Relaxed structures from a DFT study of the hcp Ru(0001) / FeB-type HfSi(010) junction

They can include metastable forms and reference structures, such as a clean host or a free molecule. Learned potentials proposed many of the starting structures, and made any amorphous part.

The stack (Hf20Ru60Si20), relaxed in r2SCAN under constraints:
100
Lattice="5.3173 0 0 0 13.8934 0 0 0 32" pbc="T T F"
Ru 0 1.543 6.5
Ru 2.659 1.543 6.5
Ru 1.329 3.858 6.5
Ru 3.988 3.858 6.5
Ru 0 6.174 6.5
Ru 2.659 6.174 6.5
Ru 1.329 8.489 6.5
Ru 3.988 8.489 6.5
Ru 0 10.805 6.5
Ru 2.659 10.805 6.5
Ru 1.329 13.12 6.5
Ru 3.988 13.12 6.5
Ru 0 0.001 8.647
Ru 2.659 0.001 8.647
Ru 1.329 2.317 8.647
Ru 3.988 2.317 8.647
Ru 0 4.632 8.647
Ru 2.659 4.632 8.647
Ru 1.329 6.948 8.647
Ru 3.988 6.948 8.647
Ru 0 9.263 8.647
Ru 2.659 9.263 8.647
Ru 1.329 11.579 8.647
Ru 3.988 11.579 8.647
Ru 2.655 1.529 10.796
Ru 5.313 1.539 10.786
Ru 1.338 3.852 10.782
Ru 4.009 3.858 10.781
Ru 0.022 6.175 10.799
Ru 2.676 6.182 10.794
Ru 1.342 8.478 10.802
Ru 3.996 8.487 10.792
Ru 2.647 10.795 10.784
Ru 5.31 10.802 10.781
Ru 1.318 13.124 10.8
Ru 3.975 13.121 10.795
Ru 1.346 2.277 12.916
Ru 3.963 2.315 12.905
Ru 0.041 4.633 12.929
Ru 2.705 4.637 12.884
Ru 0.035 9.236 12.909
Ru 2.639 9.249 12.942
Ru 1.287 11.569 12.939
Ru 3.947 11.582 12.888
Ru 2.612 0.02 12.979
Ru 5.266 0.003 12.964
Ru 4.045 6.941 12.968
Ru 1.389 6.968 12.988
Ru 1.46 3.798 14.946
Ru 5.257 1.588 15.017
Ru 4.029 3.83 15.033
Ru 4.06 8.499 15.041
Ru 2.587 10.784 15.007
Ru 5.225 10.762 14.985
Ru 0.133 6.087 15.14
Ru 2.791 6.14 15.051
Ru 1.182 13.044 15.115
Ru 3.887 13.084 15.054
Ru 2.483 1.441 15.658
Ru 1.465 8.452 15.735
Si 3.381 9.882 17.084
Si 3.164 3.123 17.16
Si 1.749 6.449 17.179
Si 2.334 13.337 17.154
Hf 4.875 0.434 17.302
Hf 0.489 3.939 17.339
Hf 4.396 7.285 17.351
Hf 0.833 10.906 17.372
Hf 2.006 1.469 19.127
Hf 1.913 8.406 19.116
Si 4.681 9.351 19.127
Si 4.668 2.387 19.158
Hf 3.187 4.94 19.174
Si 0.471 5.87 19.192
Hf 3.384 11.887 19.161
Si 0.665 12.842 19.186
Si 3.21 2.98 21.024
Si 1.989 6.476 21.024
Si 3.224 9.918 21.005
Hf 0.649 10.858 21.045
Si 2.076 13.417 21.026
Hf 4.653 0.446 21.052
Hf 0.615 3.909 21.05
Hf 4.586 7.391 21.066
Hf 1.951 1.479 22.902
Si 4.69 2.386 22.902
Hf 3.292 4.952 22.902
Si 0.553 5.859 22.902
Hf 1.951 8.426 22.902
Si 4.69 9.333 22.902
Hf 3.292 11.899 22.902
Si 0.553 12.806 22.902
Hf 4.609 0.428 24.768
Si 3.212 2.994 24.768
Hf 0.634 3.901 24.768
Si 2.031 6.468 24.768
Hf 4.609 7.374 24.768
Si 3.212 9.941 24.768
Hf 0.634 10.848 24.768
Si 2.031 13.414 24.768

The stack (Hf20Ru60Si20), relaxed in r2SCAN under constraints:
100
Lattice="5.3173 0 0 0 13.8934 0 0 0 32" pbc="T T F"
Ru 0 1.543 6.5
Ru 2.659 1.543 6.5
Ru 1.329 3.858 6.5
Ru 3.988 3.858 6.5
Ru 0 6.174 6.5
Ru 2.659 6.174 6.5
Ru 1.329 8.489 6.5
Ru 3.988 8.489 6.5
Ru 0 10.805 6.5
Ru 2.659 10.805 6.5
Ru 1.329 13.12 6.5
Ru 3.988 13.12 6.5
Ru 0 0.001 8.647
Ru 2.659 0.001 8.647
Ru 1.329 2.317 8.647
Ru 3.988 2.317 8.647
Ru 0 4.632 8.647
Ru 2.659 4.632 8.647
Ru 1.329 6.948 8.647
Ru 3.988 6.948 8.647
Ru 0 9.263 8.647
Ru 2.659 9.263 8.647
Ru 1.329 11.579 8.647
Ru 3.988 11.579 8.647
Ru 2.665 1.543 10.798
Ru 0.006 1.555 10.809
Ru 1.32 3.849 10.789
Ru 3.982 3.847 10.802
Ru 2.648 6.171 10.787
Ru 5.306 6.168 10.776
Ru 1.326 8.498 10.8
Ru 3.994 8.502 10.789
Ru 0.01 10.791 10.796
Ru 2.674 10.797 10.802
Ru 1.357 13.116 10.798
Ru 3.996 13.119 10.797
Ru 0.037 -0.001 12.862
Ru 2.627 4.629 12.914
Ru 5.273 4.62 12.94
Ru 3.963 6.944 12.876
Ru 1.284 6.968 12.867
Ru 1.357 11.56 12.927
Ru 2.696 0.016 12.954
Ru 1.345 2.329 12.992
Ru 3.969 2.308 12.995
Ru 0.04 9.264 13.024
Ru 2.651 9.251 12.961
Ru 4.026 11.577 12.95
Ru 0.035 1.49 15.048
Ru 2.558 6.21 14.951
Ru 5.224 6.166 15.021
Ru 3.962 8.416 15.009
Ru 1.401 13.102 15.008
Ru 4.085 13.137 15.021
Ru 1.237 3.861 15.061
Ru 3.918 3.94 15.123
Ru 0.034 10.831 15.084
Ru 2.744 10.834 15.113
Ru 2.66 1.549 15.209
Ru 1.348 8.544 15.551
Si 0.883 6.75 17.101
Si 0.442 13.831 17.084
Si 2.144 3.267 17.166
Si 1.643 10.403 17.179
Hf 3.507 5.834 17.327
Hf 4.418 9.445 17.339
Hf 4.754 2.537 17.386
Hf 3.048 12.833 17.384
Si 4.481 0.479 19.141
Hf 0.709 4.905 19.148
Si 4.576 7.447 19.147
Hf 1.933 8.359 19.123
Hf 1.934 1.421 19.156
Si 3.401 3.953 19.201
Si 3.226 10.892 19.195
Hf 0.498 11.833 19.166
Si 1.884 3.368 21.025
Si 0.694 6.851 21.02
Si 1.816 10.307 21.03
Si 0.641 13.798 21.017
Hf 4.605 2.438 21.07
Hf 3.292 5.922 21.051
Hf 4.558 9.382 21.056
Hf 3.226 12.865 21.063
Si 4.515 0.498 22.907
Hf 1.936 1.405 22.907
Si 3.333 3.972 22.907
Hf 0.595 4.878 22.907
Si 4.515 7.445 22.907
Hf 1.936 8.352 22.907
Si 3.333 10.918 22.907
Hf 0.595 11.825 22.907
Hf 4.595 2.456 24.772
Si 1.856 3.363 24.772
Hf 3.253 5.93 24.772
Si 0.675 6.836 24.772
Hf 4.595 9.403 24.772
Si 1.856 10.31 24.772
Hf 3.253 12.876 24.772
Si 0.675 13.783 24.772

The stack (Hf20Ru60Si20), relaxed in r2SCAN under constraints:
100
Lattice="5.3173 0 0 0 13.8934 0 0 0 32" pbc="T T F"
Ru 0 1.543 6.5
Ru 2.659 1.543 6.5
Ru 1.329 3.858 6.5
Ru 3.988 3.858 6.5
Ru 0 6.174 6.5
Ru 2.659 6.174 6.5
Ru 1.329 8.489 6.5
Ru 3.988 8.489 6.5
Ru 0 10.805 6.5
Ru 2.659 10.805 6.5
Ru 1.329 13.12 6.5
Ru 3.988 13.12 6.5
Ru 0 0.001 8.647
Ru 2.659 0.001 8.647
Ru 1.329 2.317 8.647
Ru 3.988 2.317 8.647
Ru 0 4.632 8.647
Ru 2.659 4.632 8.647
Ru 1.329 6.948 8.647
Ru 3.988 6.948 8.647
Ru 0 9.263 8.647
Ru 2.659 9.263 8.647
Ru 1.329 11.579 8.647
Ru 3.988 11.579 8.647
Ru 0.018 1.54 10.786
Ru 2.678 1.537 10.777
Ru 1.339 3.868 10.8
Ru 3.987 3.871 10.79
Ru 2.655 6.16 10.796
Ru 5.31 6.165 10.801
Ru 1.309 8.485 10.797
Ru 3.987 8.489 10.797
Ru 0 10.805 10.799
Ru 2.659 10.817 10.808
Ru 1.347 13.11 10.79
Ru 4.002 13.109 10.801
Ru 1.381 2.337 12.864
Ru 4.022 2.313 12.878
Ru 1.31 6.929 12.926
Ru 3.957 6.946 12.949
Ru 2.629 9.261 12.861
Ru 0.041 13.891 12.913
Ru 2.711 13.881 12.937
Ru 0.014 4.619 12.964
Ru 2.625 4.633 13.031
Ru 5.288 9.279 12.955
Ru 1.321 11.59 12.99
Ru 4.015 11.571 12.996
Ru 2.754 1.532 15.018
Ru 0.108 1.579 14.954
Ru 4.02 3.782 15.014
Ru 1.266 8.471 15.007
Ru 3.896 8.509 15.018
Ru 2.632 10.757 15.047
Ru 2.631 6.208 15.086
Ru 5.236 6.204 15.106
Ru 1.428 13.124 15.06
Ru 4.062 13.202 15.118
Ru 0.003 10.811 15.216
Ru 1.309 3.922 15.546
Si 1.771 2.128 17.093
Si 2.206 9.224 17.083
Si 1.016 5.787 17.176
Si 0.51 12.559 17.166
Hf 4.464 1.228 17.326
Hf 3.558 4.829 17.336
Hf 4.923 8.221 17.382
Hf 3.214 11.818 17.386
Hf 1.946 0.295 19.15
Si 3.399 2.836 19.149
Hf 0.727 3.747 19.12
Si 3.49 9.76 19.139
Si 4.747 6.28 19.192
Hf 2.159 7.221 19.163
Hf 0.72 10.704 19.153
Si 4.57 13.237 19.199
Si 1.961 2.241 21.02
Si 0.838 5.695 21.028
Si 2.012 9.187 21.014
Si 0.769 12.649 21.024
Hf 4.681 1.312 21.051
Hf 3.414 4.771 21.055
Hf 4.745 8.254 21.06
Hf 3.367 11.72 21.068
Hf 2.059 0.267 22.906
Si 3.457 2.834 22.906
Hf 0.718 3.741 22.906
Si 4.638 6.307 22.906
Hf 2.059 7.214 22.906
Si 3.457 9.781 22.906
Hf 0.718 10.687 22.906
Si 4.638 13.254 22.906
Hf 4.718 1.319 24.771
Si 1.979 2.225 24.771
Hf 3.376 4.792 24.771
Si 0.798 5.699 24.771
Hf 4.718 8.265 24.771
Si 1.979 9.172 24.771
Hf 3.376 11.739 24.771
Si 0.798 12.645 24.771

The stack (Hf21Ru60Si21), relaxed in r2SCAN under constraints:
102
Lattice="5.3173 0 0 0 13.8934 0 0 0 32" pbc="T T F"
Ru 0 1.543 6.5
Ru 2.659 1.543 6.5
Ru 1.329 3.858 6.5
Ru 3.988 3.858 6.5
Ru 0 6.174 6.5
Ru 2.659 6.174 6.5
Ru 1.329 8.489 6.5
Ru 3.988 8.489 6.5
Ru 0 10.805 6.5
Ru 2.659 10.805 6.5
Ru 1.329 13.12 6.5
Ru 3.988 13.12 6.5
Ru 0 0.001 8.647
Ru 2.659 0.001 8.647
Ru 1.329 2.317 8.647
Ru 3.988 2.317 8.647
Ru 0 4.632 8.647
Ru 2.659 4.632 8.647
Ru 1.329 6.948 8.647
Ru 3.988 6.948 8.647
Ru 0 9.263 8.647
Ru 2.659 9.263 8.647
Ru 1.329 11.579 8.647
Ru 3.988 11.579 8.647
Ru 2.668 1.53 10.79
Ru 5.315 1.533 10.796
Ru 1.337 3.849 10.786
Ru 3.993 3.849 10.779
Ru 0.004 6.177 10.786
Ru 2.663 6.178 10.788
Ru 1.332 8.496 10.798
Ru 3.991 8.495 10.814
Ru 0.003 10.795 10.802
Ru 2.664 10.794 10.806
Ru 1.333 13.114 10.8
Ru 3.991 13.113 10.798
Ru 1.333 2.273 12.909
Ru 0.001 4.626 12.899
Ru 2.674 4.639 12.901
Ru 1.336 6.961 12.914
Ru 3.986 6.963 12.915
Ru 1.331 11.569 12.931
Ru 3.989 11.572 12.929
Ru 2.671 13.873 12.943
Ru 3.994 2.306 12.951
Ru 2.665 9.255 12.984
Ru 5.311 9.26 12.967
Ru 5.316 13.871 12.952
Ru 1.354 3.808 14.937
Ru 3.99 3.91 15.047
Ru 0.018 6.179 14.998
Ru 2.685 1.52 15.087
Ru 5.296 1.524 15.115
Ru 2.644 6.21 15.067
Ru 1.339 8.469 15.121
Ru 2.652 10.805 15.091
Ru 5.307 10.806 15.07
Ru 1.352 13.098 15.065
Ru 3.943 13.058 15.136
Ru 3.968 8.494 15.245
Si 1.347 2.29 16.965
Si 3.979 5.538 17.046
Si 1.311 10.146 17
Si 0.02 13.712 16.983
Si 5.299 7.708 17.142
Hf 1.248 4.952 17.194
Hf 4.044 2.858 17.432
Hf 3.978 10.765 17.579
Hf 2.68 13.885 17.611
Hf 2.579 7.688 17.723
Si 2.64 5.286 19.455
Hf 5.261 6.297 19.532
Hf 1.326 2.752 19.606
Si 3.956 8.871 19.59
Hf 1.284 9.737 19.632
Si 2.66 12.161 19.577
Hf 5.283 13.17 19.618
Si 3.881 1.65 19.652
Hf 3.931 3.775 21.416
Si 1.216 4.743 21.424
Hf 2.608 7.276 21.425
Si 0.011 8.196 21.448
Hf 2.606 0.268 21.497
Si 0.044 1.233 21.461
Hf 3.948 10.753 21.501
Si 1.223 11.662 21.464
Si 3.862 1.841 23.33
Hf 1.284 2.748 23.33
Si 2.681 5.315 23.33
Hf 5.259 6.221 23.33
Si 3.862 8.788 23.33
Hf 1.284 9.695 23.33
Si 2.681 12.261 23.33
Hf 5.259 13.168 23.33
Hf 2.601 0.326 25.195
Si 0.022 1.233 25.195
Hf 3.942 3.799 25.195
Si 1.204 4.706 25.195
Hf 2.601 7.273 25.195
Si 0.022 8.18 25.195
Hf 3.942 10.746 25.195
Si 1.204 11.653 25.195

The stack (Hf21Ru60Si21), relaxed in r2SCAN under constraints:
102
Lattice="5.3173 0 0 0 13.8934 0 0 0 32" pbc="T T F"
Ru 0 1.543 6.5
Ru 2.659 1.543 6.5
Ru 1.329 3.858 6.5
Ru 3.988 3.858 6.5
Ru 0 6.174 6.5
Ru 2.659 6.174 6.5
Ru 1.329 8.489 6.5
Ru 3.988 8.489 6.5
Ru 0 10.805 6.5
Ru 2.659 10.805 6.5
Ru 1.329 13.12 6.5
Ru 3.988 13.12 6.5
Ru 0 0.001 8.647
Ru 2.659 0.001 8.647
Ru 1.329 2.317 8.647
Ru 3.988 2.317 8.647
Ru 0 4.632 8.647
Ru 2.659 4.632 8.647
Ru 1.329 6.948 8.647
Ru 3.988 6.948 8.647
Ru 0 9.263 8.647
Ru 2.659 9.263 8.647
Ru 1.329 11.579 8.647
Ru 3.988 11.579 8.647
Ru 2.666 1.527 10.788
Ru 5.313 1.529 10.796
Ru 3.996 3.85 10.78
Ru 1.334 3.851 10.785
Ru 0.008 6.177 10.782
Ru 2.661 6.177 10.786
Ru 1.333 8.498 10.794
Ru 3.988 8.497 10.816
Ru 0 10.797 10.809
Ru 2.661 10.795 10.811
Ru 1.332 13.111 10.805
Ru 3.989 13.112 10.798
Ru 1.332 2.271 12.895
Ru 3.986 2.313 12.938
Ru 0.005 4.637 12.908
Ru 2.679 4.638 12.893
Ru 1.337 6.981 12.928
Ru 3.995 6.957 12.897
Ru 1.328 11.566 12.931
Ru 3.982 11.563 12.946
Ru 2.664 13.872 12.945
Ru 2.661 9.253 12.997
Ru 5.315 9.255 12.957
Ru 5.315 13.861 12.961
Ru 1.368 3.798 14.919
Ru 0.026 6.187 14.996
Ru 2.653 6.214 15.048
Ru 2.684 1.517 15.08
Ru 5.285 1.534 15.083
Ru 4.001 3.918 15.055
Ru 1.322 8.458 15.108
Ru 2.641 10.78 15.099
Ru 5.31 10.793 15.075
Ru 1.357 13.081 15.132
Ru 3.956 13.068 15.104
Ru 3.968 8.518 15.295
Si 1.302 2.268 16.939
Si 4.013 5.586 17.01
Si 5.3 13.833 16.979
Hf 1.238 4.922 17.15
Si 1.276 11.319 17.167
Si 5.269 8.057 17.323
Hf 3.977 2.906 17.447
Hf 2.666 0.001 17.622
Hf 2.52 7.638 17.639
Hf 3.952 10.635 17.552
Si 2.625 5.207 19.4
Hf 5.231 6.212 19.49
Si 3.887 8.775 19.532
Hf 1.219 9.67 19.505
Si 2.657 12.081 19.502
Hf 5.271 13.035 19.523
Si 3.889 1.574 19.596
Hf 1.308 2.666 19.565
Hf 2.595 0.175 21.423
Si 0.031 1.127 21.396
Hf 3.914 3.687 21.362
Si 1.201 4.654 21.364
Hf 2.591 7.183 21.373
Si 5.315 8.119 21.376
Hf 3.926 10.66 21.426
Si 1.208 11.563 21.391
Si 3.845 1.75 23.263
Hf 1.266 2.657 23.263
Si 2.663 5.223 23.263
Hf 5.242 6.13 23.263
Si 3.845 8.697 23.263
Hf 1.266 9.603 23.263
Si 2.663 12.17 23.263
Hf 5.242 13.077 23.263
Hf 2.583 0.235 25.129
Si 0.005 1.142 25.129
Hf 3.925 3.708 25.129
Si 1.186 4.615 25.129
Hf 2.583 7.181 25.129
Si 0.005 8.088 25.129
Hf 3.925 10.655 25.129
Si 1.186 11.562 25.129

The stack (Hf20Ru60Si20), relaxed in r2SCAN under constraints:
100
Lattice="5.3173 0 0 0 13.8934 0 0 0 32" pbc="T T F"
Ru 0 1.543 6.5
Ru 2.659 1.543 6.5
Ru 1.329 3.858 6.5
Ru 3.988 3.858 6.5
Ru 0 6.174 6.5
Ru 2.659 6.174 6.5
Ru 1.329 8.489 6.5
Ru 3.988 8.489 6.5
Ru 0 10.805 6.5
Ru 2.659 10.805 6.5
Ru 1.329 13.12 6.5
Ru 3.988 13.12 6.5
Ru 0 0.001 8.647
Ru 2.659 0.001 8.647
Ru 1.329 2.317 8.647
Ru 3.988 2.317 8.647
Ru 0 4.632 8.647
Ru 2.659 4.632 8.647
Ru 1.329 6.948 8.647
Ru 3.988 6.948 8.647
Ru 0 9.263 8.647
Ru 2.659 9.263 8.647
Ru 1.329 11.579 8.647
Ru 3.988 11.579 8.647
Ru 0.003 1.547 10.754
Ru 2.661 1.538 10.765
Ru 1.332 3.88 10.806
Ru 3.993 3.883 10.805
Ru 0.004 6.169 10.816
Ru 2.666 6.169 10.803
Ru 1.333 8.488 10.814
Ru 3.996 8.487 10.81
Ru 0 10.805 10.8
Ru 2.665 10.803 10.792
Ru 1.334 13.106 10.776
Ru 3.986 13.109 10.791
Ru 1.353 2.342 12.845
Ru 3.985 2.32 12.847
Ru 2.638 -0.001 12.907
Ru 1.341 6.935 12.949
Ru 2.666 9.286 12.918
Ru 1.325 11.582 12.947
Ru 0.011 13.886 12.874
Ru 0.032 4.621 13.018
Ru 2.637 4.626 13.002
Ru 4.002 6.943 12.981
Ru 0.001 9.268 12.951
Ru 3.99 11.577 13.006
Ru 0.034 1.608 14.845
Ru 2.653 1.616 15.02
Ru 1.36 8.495 15.03
Ru 3.996 13.229 15.032
Ru 3.995 3.777 15.099
Ru 2.696 6.157 15.074
Ru 3.967 8.484 15.077
Ru 0.039 10.802 15.114
Ru 1.203 13.105 15.092
Ru 0.002 6.246 15.167
Ru 2.63 10.849 15.15
Ru 1.297 3.899 15.803
Si 2.521 0.014 16.843
Si 2.66 9.324 17.088
Si 1.422 5.968 17.198
Si 2.664 2.507 17.27
Hf 4.218 11.865 17.331
Hf 0.029 1.454 17.374
Hf 4.027 5.012 17.399
Hf 0.048 8.43 17.399
Si 4.079 3.008 19.216
Hf 1.346 3.958 19.187
Si 5.292 6.483 19.232
Hf 2.687 7.421 19.197
Si 4.105 9.951 19.208
Hf 1.411 10.868 19.182
Si 0.069 13.378 19.22
Hf 2.742 0.495 19.348
Hf 0.039 1.502 21.108
Si 2.617 2.467 21.106
Hf 4.027 4.977 21.121
Si 1.436 5.902 21.079
Hf 0.044 8.45 21.106
Si 2.627 9.376 21.07
Hf 4.037 11.908 21.109
Si 1.443 12.819 21.092
Hf 2.698 0.465 22.966
Si 4.096 3.032 22.966
Hf 1.357 3.939 22.966
Si 5.277 6.505 22.966
Hf 2.698 7.412 22.966
Si 4.096 9.978 22.966
Hf 1.357 10.885 22.966
Si 5.277 13.452 22.966
Hf 0.04 1.517 24.832
Si 2.618 2.423 24.832
Hf 4.015 4.99 24.832
Si 1.437 5.897 24.832
Hf 0.04 8.463 24.832
Si 2.618 9.37 24.832
Hf 4.015 11.937 24.832
Si 1.437 12.843 24.832

The stack (Hf20Ru59Si20), relaxed in r2SCAN under constraints:
99
Lattice="5.3173 0 0 0 13.8934 0 0 0 32" pbc="T T F"
Ru 0 1.543 6.5
Ru 2.659 1.543 6.5
Ru 1.329 3.858 6.5
Ru 3.988 3.858 6.5
Ru 0 6.174 6.5
Ru 2.659 6.174 6.5
Ru 1.329 8.489 6.5
Ru 3.988 8.489 6.5
Ru 0 10.805 6.5
Ru 2.659 10.805 6.5
Ru 1.329 13.12 6.5
Ru 3.988 13.12 6.5
Ru 0 0.001 8.647
Ru 2.659 0.001 8.647
Ru 1.329 2.317 8.647
Ru 3.988 2.317 8.647
Ru 0 4.632 8.647
Ru 2.659 4.632 8.647
Ru 1.329 6.948 8.647
Ru 3.988 6.948 8.647
Ru 0 9.263 8.647
Ru 2.659 9.263 8.647
Ru 1.329 11.579 8.647
Ru 3.988 11.579 8.647
Ru 2.641 1.535 10.793
Ru 5.296 1.529 10.791
Ru 3.975 3.838 10.788
Ru 1.322 3.855 10.772
Ru 0.014 6.176 10.776
Ru 2.664 6.165 10.772
Ru 1.354 8.497 10.798
Ru 4.007 8.511 10.792
Ru 0.012 10.812 10.809
Ru 2.679 10.806 10.797
Ru 1.335 13.111 10.784
Ru 3.992 13.109 10.787
Ru 1.239 2.322 12.927
Ru 3.916 2.322 12.943
Ru 2.659 4.589 12.91
Ru 5.28 4.628 12.889
Ru 1.362 6.946 12.906
Ru 4.023 6.962 12.861
Ru 1.396 11.596 12.932
Ru 2.629 13.849 12.915
Ru 0.025 13.865 12.891
Ru 0.065 9.272 12.952
Ru 2.715 9.3 12.999
Ru 3.973 11.593 13.038
Ru 2.774 6.108 14.935
Ru 2.368 1.418 15.01
Ru 5.142 1.477 15.024
Ru 1.222 3.899 15.004
Ru 0.012 6.13 15.009
Ru 4.135 8.464 15.002
Ru 1.443 8.361 15.098
Ru 0.131 10.937 15.059
Ru 3.996 13.164 15.092
Ru 3.757 3.671 15.501
Ru 2.776 10.688 15.584
Hf 1.569 13.072 16.599
Si 3.418 1.685 17.042
Si 4.347 5.325 17.071
Si 2.945 8.641 17.091
Si 4.253 11.968 17.074
Hf 0.661 2.639 17.241
Hf 1.681 6.114 17.294
Hf 0.266 9.515 17.25
Hf 4.464 0.15 18.987
Si 1.783 0.993 18.962
Hf 3.128 3.626 19.019
Hf 3 10.591 19.034
Si 0.468 11.586 18.976
Si 0.485 4.566 19.075
Hf 4.342 7.133 19.084
Si 1.619 8.064 19.094
Si 3.166 1.664 20.877
Hf 0.444 2.58 20.905
Si 4.328 5.145 20.912
Hf 1.743 6.082 20.944
Si 3.112 8.648 20.918
Hf 0.38 9.582 20.94
Si 4.324 12.103 20.882
Hf 1.74 13.026 20.922
Hf 4.403 0.173 22.78
Si 1.664 1.08 22.78
Hf 3.061 3.646 22.78
Si 0.483 4.553 22.78
Hf 4.403 7.12 22.78
Si 1.664 8.027 22.78
Hf 3.061 10.593 22.78
Si 0.483 11.5 22.78
Si 3.141 1.688 24.645
Hf 0.402 2.595 24.645
Si 4.322 5.162 24.645
Hf 1.744 6.068 24.645
Si 3.141 8.635 24.645
Hf 0.402 9.542 24.645
Si 4.322 12.108 24.645
Hf 1.744 13.015 24.645

The stack (Hf20Ru58Si20), relaxed in r2SCAN under constraints:
98
Lattice="5.3173 0 0 0 13.8934 0 0 0 32" pbc="T T F"
Ru 0 1.543 6.5
Ru 2.659 1.543 6.5
Ru 1.329 3.858 6.5
Ru 3.988 3.858 6.5
Ru 0 6.174 6.5
Ru 2.659 6.174 6.5
Ru 1.329 8.489 6.5
Ru 3.988 8.489 6.5
Ru 0 10.805 6.5
Ru 2.659 10.805 6.5
Ru 1.329 13.12 6.5
Ru 3.988 13.12 6.5
Ru 0 0.001 8.647
Ru 2.659 0.001 8.647
Ru 1.329 2.317 8.647
Ru 3.988 2.317 8.647
Ru 0 4.632 8.647
Ru 2.659 4.632 8.647
Ru 1.329 6.948 8.647
Ru 3.988 6.948 8.647
Ru 0 9.263 8.647
Ru 2.659 9.263 8.647
Ru 1.329 11.579 8.647
Ru 3.988 11.579 8.647
Ru 0.002 10.81 10.745
Ru 0.004 1.57 10.799
Ru 2.666 1.57 10.796
Ru 1.335 3.856 10.75
Ru 3.995 3.872 10.794
Ru 0 6.171 10.807
Ru 2.658 6.171 10.784
Ru 1.336 8.459 10.812
Ru 3.984 8.472 10.796
Ru 2.662 10.788 10.79
Ru 1.333 13.127 10.773
Ru 3.993 13.115 10.777
Ru 0.002 0.017 12.885
Ru 2.671 0.02 12.856
Ru 0.058 4.639 12.933
Ru 2.629 4.678 12.912
Ru 2.655 9.207 12.916
Ru 0.01 9.291 12.853
Ru 3.993 11.53 12.933
Ru 1.317 11.565 12.86
Ru 1.356 2.371 12.997
Ru 3.986 2.38 12.976
Ru 3.959 6.944 13.015
Ru 1.306 6.963 13.001
Ru 1.362 13.082 14.923
Ru 0.024 1.535 15.042
Ru 4.04 5.055 15.03
Ru 5.233 8.06 15.009
Ru 0.03 10.734 15.048
Ru 3.953 13.05 14.951
Ru 2.697 1.502 15.068
Ru 2.622 10.77 15.091
Ru 1.304 4.096 15.467
Ru 2.673 7.501 15.541
Si 1.314 9.124 16.697
Hf 4.013 3.101 16.925
Si 2.579 5.552 16.892
Si 2.656 12.499 16.935
Si 1.359 2.168 16.954
Hf 5.305 6.41 16.982
Hf 3.942 9.713 17.092
Hf 0.023 13.501 17.165
Hf 1.309 10.927 18.834
Hf 2.655 0.596 18.893
Si 5.239 1.576 18.918
Hf 1.308 4.07 18.888
Si 4.011 4.979 18.899
Hf 2.628 7.49 18.868
Si 5.273 8.371 18.905
Si 4.059 11.858 18.89
Si 2.57 12.483 20.735
Si 1.383 2.092 20.762
Hf 3.961 3.019 20.796
Si 2.571 5.559 20.763
Hf 5.302 6.461 20.799
Si 1.384 9.018 20.751
Hf 3.969 9.923 20.773
Hf 5.304 13.429 20.777
Hf 2.646 0.569 22.636
Si 5.224 1.476 22.636
Hf 1.304 4.042 22.636
Si 4.043 4.949 22.636
Hf 2.646 7.515 22.636
Si 5.224 8.422 22.636
Hf 1.304 10.989 22.636
Si 4.043 11.896 22.636
Si 1.384 2.084 24.501
Hf 3.963 2.991 24.501
Si 2.565 5.557 24.501
Hf 5.304 6.464 24.501
Si 1.384 9.031 24.501
Hf 3.963 9.937 24.501
Si 2.565 12.504 24.501
Hf 5.304 13.411 24.501

One of the parted halves (Ru60), relaxed in r2SCAN with the first 24 atoms held:
60
Lattice="5.3173 0 0 0 13.8934 0 0 0 32" pbc="T T F"
Ru 0 1.543 6.5
Ru 2.659 1.543 6.5
Ru 1.329 3.858 6.5
Ru 3.988 3.858 6.5
Ru 0 6.174 6.5
Ru 2.659 6.174 6.5
Ru 1.329 8.489 6.5
Ru 3.988 8.489 6.5
Ru 0 10.805 6.5
Ru 2.659 10.805 6.5
Ru 1.329 13.12 6.5
Ru 3.988 13.12 6.5
Ru 0 0.001 8.647
Ru 2.659 0.001 8.647
Ru 1.329 2.317 8.647
Ru 3.988 2.317 8.647
Ru 0 4.632 8.647
Ru 2.659 4.632 8.647
Ru 1.329 6.948 8.647
Ru 3.988 6.948 8.647
Ru 0 9.263 8.647
Ru 2.659 9.263 8.647
Ru 1.329 11.579 8.647
Ru 3.988 11.579 8.647
Ru 0.006 1.539 10.794
Ru 2.664 1.539 10.793
Ru 1.335 3.855 10.793
Ru 3.994 3.855 10.794
Ru 0.006 6.171 10.794
Ru 2.664 6.171 10.794
Ru 1.335 8.486 10.793
Ru 3.994 8.486 10.793
Ru 0.006 10.802 10.793
Ru 2.664 10.802 10.793
Ru 1.335 13.117 10.793
Ru 3.994 13.117 10.793
Ru 0.001 0 12.956
Ru 2.66 0 12.956
Ru 1.331 2.316 12.955
Ru 3.989 2.315 12.956
Ru 0.001 4.631 12.956
Ru 2.66 4.631 12.955
Ru 1.331 6.947 12.956
Ru 3.989 6.947 12.955
Ru 0.001 9.262 12.956
Ru 2.66 9.262 12.956
Ru 1.331 11.578 12.955
Ru 3.989 11.578 12.955
Ru 0.003 1.539 15.029
Ru 2.661 1.539 15.028
Ru 1.332 3.854 15.029
Ru 3.99 3.855 15.028
Ru 0.003 6.171 15.029
Ru 2.661 6.169 15.029
Ru 1.333 8.486 15.028
Ru 3.99 8.485 15.028
Ru 0.003 10.801 15.029
Ru 2.662 10.801 15.028
Ru 1.333 13.116 15.028
Ru 3.99 13.117 15.029
